Relaxed surfaces of PaVO5 (P21/c)

Miller indices refer to the conventional cell with roughly a = 4.2 Å, b = 8.6 Å, c = 10.6 Å, beta = 91.0°. A slab's termination, or an adsorbate's site, needn't be the most stable one. Unless it was free, the lattice is the bulk crystal's, which may come from another functional.

A (011) slab (80 O, 16 Pa and 16 V atoms), relaxed in r2SCAN:
112
Lattice="8.3663 0 0 0.2604 13.629 0 0 0 28.6917" pbc="T T F"
O 3.317 8.944 7.208
O 6.207 8.96 7.846
O 0.821 2.295 7.879
O 0.255 10.381 7.902
O 4.561 11.08 7.906
O 8.266 13.597 8.059
V 4.441 9.299 8.246
O 3.872 0.601 8.256
O 6.304 2.044 8.457
V 7.79 9.066 8.533
O 8.478 7.496 8.629
V 8.065 1.601 8.754
O 4.36 7.356 8.897
V 4.736 1.733 9.128
Pa 8.45 12.135 9.558
O 2.168 12.175 9.624
Pa 4.274 12.213 9.592
O 4.065 3.234 9.716
O 6.377 12.214 9.678
O 2.023 5.539 9.782
O 6.355 5.52 9.775
Pa 8.373 5.579 9.924
Pa 4.194 5.719 9.916
O 8.172 3.295 10.029
O 4.066 9.871 10.007
O 7.743 9.734 10.143
O 8.367 0.744 10.393
O 4.725 0.849 10.608
O 8.153 7.201 11.519
O 3.979 7.272 11.517
O 8.415 11.678 11.854
O 4.227 11.77 11.872
O 2.063 2.425 12.005
Pa 8.286 2.427 11.998
O 4.032 4.786 11.975
O 8.324 4.727 12.104
Pa 4.111 2.494 12.204
O 6.156 2.642 12.18
O 1.904 9.415 12.15
Pa 4.002 9.476 12.24
Pa 8.176 9.395 12.328
O 6.084 9.4 12.386
O 6.229 6.1 13.039
O 2.008 6.21 13.018
V 7.813 6.168 13.044
V 3.588 6.256 13.025
O 8.087 0.524 13.207
O 3.933 0.549 13.305
V 0.444 12.389 13.483
O 2.026 12.402 13.486
O 6.206 12.323 13.565
V 4.62 12.359 13.562
O 3.971 7.92 13.909
O 8.203 7.869 13.961
O 4.128 10.718 14.226
O 8.42 10.661 14.21
O 3.888 2.812 14.421
O 8.18 2.755 14.405
O 4.105 5.604 14.67
O 8.337 5.553 14.722
O 1.915 1.071 15.145
V 3.497 1.085 15.147
V 7.688 1.114 15.068
O 6.102 1.15 15.066
O 8.374 12.924 15.326
O 4.221 12.95 15.424
V 0.354 7.217 15.605
O 1.934 7.264 15.613
V 4.495 7.305 15.587
O 6.079 7.373 15.592
O 6.224 4.073 16.245
Pa 4.132 4.078 16.303
Pa 8.305 3.997 16.391
Pa 8.197 10.98 16.427
O 2.037 4.058 16.481
O 3.983 8.746 16.527
O 6.151 10.831 16.451
O 1.879 11.048 16.626
Pa 4.021 11.046 16.633
O 8.276 8.687 16.656
O 8.081 1.703 16.759
O 3.892 1.795 16.776
O 8.329 6.201 17.113
O 4.154 6.273 17.112
O 7.583 12.624 18.023
O 3.941 12.729 18.238
O 4.565 3.739 18.488
O 8.242 3.602 18.624
O 4.136 10.178 18.602
Pa 8.114 7.754 18.715
Pa 3.935 7.894 18.707
O 1.918 7.934 18.848
O 5.953 7.953 18.856
O 8.243 10.239 18.915
O 1.774 1.298 19.007
O 5.931 1.259 18.953
Pa 8.034 1.26 19.039
Pa 3.858 1.339 19.073
V 7.572 11.74 19.503
O 7.947 6.117 19.733
V 4.243 11.873 19.877
O 3.83 5.977 20.001
V 4.518 4.407 20.098
O 6.004 11.429 20.173
V 7.867 4.174 20.385
O 8.436 12.872 20.374
O 4.302 13.505 20.572
O 7.746 2.394 20.725
O 3.686 3.092 20.729
O 6.101 4.513 20.785
O 3.12 11.179 20.752
O 0.624 4.529 21.423

A (010) slab (80 O, 16 Pa and 16 V atoms), relaxed in r2SCAN:
112
Lattice="8.3663 0 0 0.2604 10.5752 0 0 0 32.1376" pbc="T T F"
O 7.553 5.383 7.185
O 2.077 5.541 7.791
O 4.433 7.048 7.777
O 0.329 7.635 7.844
V 0.311 5.91 8.162
O 4.454 10.563 8.401
O 8.333 0.078 8.505
V 3.635 5.79 8.495
O 4.368 4.247 8.908
O 0.203 4.061 9.179
Pa 4.226 1.822 9.439
O 2.176 1.914 9.419
O 6.268 1.933 9.372
Pa 8.398 1.869 9.57
O 6.435 8.694 9.647
O 2.356 8.813 9.614
Pa 4.399 8.79 9.592
Pa 8.576 8.803 9.633
O 8.49 6.423 9.986
O 3.795 6.421 10.116
O 6.209 5.048 10.781
O 4.222 0.159 10.919
O 2.112 4.722 10.916
V 0.522 4.799 10.862
V 4.646 4.843 10.924
O 0.029 0.162 10.999
O 4.397 3.12 11.353
O 8.432 3.063 11.492
O 0.353 8.384 12.033
O 4.511 8.395 12.002
O 4.31 5.375 12.585
O 8.467 5.369 12.58
V 0.742 10.092 12.625
O 2.327 10.124 12.601
V 4.896 10.109 12.57
O 6.478 10.128 12.577
O 4.152 1.139 13.47
O 8.343 1.124 13.506
Pa 4.218 3.328 13.807
Pa 8.398 3.339 13.788
O 2.141 3.367 13.773
O 6.291 3.371 13.792
O 2.268 7.153 13.969
Pa 4.345 7.221 13.973
O 6.427 7.163 13.964
Pa 8.527 7.18 13.953
O 4.451 9.421 14.336
O 0.268 9.4 14.358
V 3.713 0.424 15.241
V 7.878 0.427 15.246
O 4.253 5.164 15.158
O 8.434 5.152 15.156
O 2.131 0.405 15.253
O 6.294 0.4 15.25
O 4.086 2.179 15.773
O 8.254 2.166 15.788
O 4.216 7.467 16.307
O 8.384 7.453 16.293
O 2.261 5.693 16.828
V 3.843 5.712 16.84
O 6.424 5.688 16.83
V 8.008 5.714 16.835
O 8.564 10.439 16.925
O 4.383 10.451 16.922
O 0.138 4.113 17.723
O 4.321 4.134 17.745
O 2.137 1.865 18.112
Pa 4.215 1.933 18.108
O 6.297 1.876 18.117
Pa 8.397 1.893 18.128
Pa 4.349 8.615 18.274
Pa 8.528 8.627 18.293
O 2.271 8.654 18.307
O 6.421 8.659 18.289
O 4.282 6.427 18.611
O 8.473 6.412 18.574
O 4.18 0.088 19.496
O 8.337 0.081 19.501
V 0.612 4.805 19.456
O 2.197 4.837 19.48
V 4.766 4.821 19.51
O 6.348 4.84 19.504
O 0.223 3.097 20.048
O 4.381 3.108 20.079
O 8.562 8.351 20.588
O 4.527 8.408 20.727
O 0.16 5.449 21.081
O 4.352 5.446 21.162
O 2.242 10.01 21.165
V 0.652 10.086 21.219
V 4.776 10.131 21.157
O 6.339 10.336 21.3
O 3.665 1.134 21.965
O 8.36 1.136 22.095
O 6.305 3.407 22.434
Pa 8.446 3.515 22.448
O 2.226 3.526 22.467
Pa 4.269 3.502 22.489
Pa 8.528 7.157 22.511
Pa 4.356 7.11 22.642
O 2.306 7.202 22.662
O 6.398 7.22 22.709
O 0.333 9.348 22.901
O 4.498 9.535 23.173
V 3.505 0.502 23.585
O 8.463 5.366 23.576
O 4.324 5.276 23.68
V 0.181 0.622 23.919
O 0.199 2.348 24.237
O 1.947 0.254 24.29
O 4.302 1.76 24.303
O 7.423 0.096 24.896

A (001) slab (40 O, 8 Pa and 8 V atoms), relaxed in r2SCAN:
56
Lattice="8.3663 0 0 0 8.5973 0 0 0 26.3059" pbc="T T F"
O 4.84 3.197 7.228
O 1.946 3.07 7.714
O 7.957 1.475 7.954
O 3.643 1.008 8.064
V 3.695 2.954 8.275
V 0.414 2.858 8.493
O 7.987 4.313 8.856
O 3.668 4.597 9.091
O 6.07 0.069 9.708
O 1.682 8.375 9.656
Pa 8.081 0.076 9.787
Pa 3.873 0.174 9.84
O 0.494 2.315 10.146
O 4.034 2.384 10.097
O 7.892 6.699 10.932
O 3.798 6.724 10.953
Pa 3.911 4.409 11.139
O 6.068 4.311 11.155
Pa 8.101 4.438 11.183
O 1.755 4.539 11.258
O 3.749 0.432 11.986
O 7.968 0.424 11.981
O 1.783 7.221 12.704
V 3.368 7.216 12.689
O 5.928 7.272 12.707
V 7.51 7.253 12.702
O 3.806 3.016 12.989
O 8.054 3.001 13.008
O 7.911 5.589 13.24
O 3.793 5.574 13.26
V 0.089 1.336 13.546
O 1.671 1.317 13.541
O 5.816 1.368 13.544
V 4.231 1.373 13.56
O 3.85 8.158 14.262
O 7.997 8.165 14.267
O 5.844 4.051 14.99
Pa 3.688 4.18 15.109
Pa 7.865 4.151 15.065
O 1.531 4.279 15.093
O 3.801 1.866 15.295
O 8.073 1.89 15.316
O 7.105 6.275 16.102
O 3.565 6.206 16.151
Pa 3.726 8.416 16.408
O 1.53 8.52 16.54
Pa 7.885 8.514 16.461
O 5.917 0.214 16.592
O 3.931 3.993 17.157
O 7.978 4.276 17.392
V 7.185 5.732 17.755
V 3.904 5.636 17.973
O 3.956 7.581 18.184
O 8.008 7.114 18.294
O 5.653 5.52 18.534
O 2.759 5.393 19.02

A (100) slab (60 O, 12 Pa and 12 V atoms), relaxed in r2SCAN:
84
Lattice="8.5973 0 0 0 10.5784 0 0 0 28.0055" pbc="T T F"
O 7.411 4.92 7.683
O 5.485 10.209 7.683
O 4.281 3.263 7.929
O 0.017 8.552 7.929
V 7.334 4.833 9.244
V 5.562 10.122 9.244
O 7.245 0.159 9.646
O 6.857 3.032 9.587
O 5.651 5.448 9.646
O 6.039 8.321 9.587
Pa 4.409 3.295 9.743
O 0.549 4.048 9.666
Pa 8.487 8.584 9.743
O 3.75 9.337 9.666
O 3.046 5.203 9.763
O 1.253 10.492 9.763
O 4.633 1.009 9.881
Pa 0.093 1.884 9.89
O 8.263 6.298 9.881
Pa 4.206 7.174 9.89
O 2.343 2.083 10.036
O 1.955 7.372 10.036
V 2.917 0.34 10.343
V 1.381 5.629 10.343
O 2.879 0.178 11.919
O 0.055 1.762 11.916
O 4.4 3.274 11.9
O 7.286 4.661 11.932
O 1.42 5.468 11.919
O 4.244 7.051 11.916
O 8.496 8.563 11.9
O 5.61 9.95 11.932
V 7.266 4.654 13.516
V 5.63 9.944 13.516
O 6.72 2.903 13.894
Pa 4.392 3.153 13.947
O 5.582 5.202 13.906
O 6.176 8.193 13.894
Pa 8.504 8.442 13.947
O 7.314 10.491 13.906
O 4.726 0.938 14.004
O 0.428 3.939 14.002
O 8.17 6.227 14.004
O 3.871 9.228 14.002
Pa 0.093 1.725 14.059
O 2.422 1.974 14.112
O 3.015 4.964 14.1
Pa 4.205 7.014 14.059
O 1.877 7.263 14.112
O 1.284 10.254 14.1
V 2.967 0.223 14.489
V 1.332 5.512 14.489
O 2.987 0.217 16.074
O 0.101 1.603 16.105
O 4.353 3.115 16.089
O 7.177 4.699 16.087
O 1.312 5.506 16.074
O 4.198 6.893 16.105
O 8.543 8.405 16.089
O 5.719 9.988 16.087
V 7.216 4.537 17.662
V 5.68 9.826 17.662
O 6.642 2.794 17.969
O 6.254 8.083 17.969
Pa 4.391 2.993 18.115
O 0.335 3.869 18.124
Pa 8.505 8.282 18.115
O 3.964 9.158 18.124
O 5.552 4.964 18.242
O 7.344 10.253 18.242
O 4.847 0.83 18.339
Pa 0.11 1.582 18.263
O 8.049 6.119 18.339
Pa 4.189 6.872 18.263
O 2.559 1.845 18.418
O 2.946 4.718 18.359
O 1.74 7.135 18.418
O 1.353 10.007 18.359
V 3.036 0.045 18.762
V 1.263 5.334 18.762
O 8.58 1.614 20.076
O 4.316 6.903 20.076
O 1.187 5.246 20.322
O 3.112 10.536 20.322
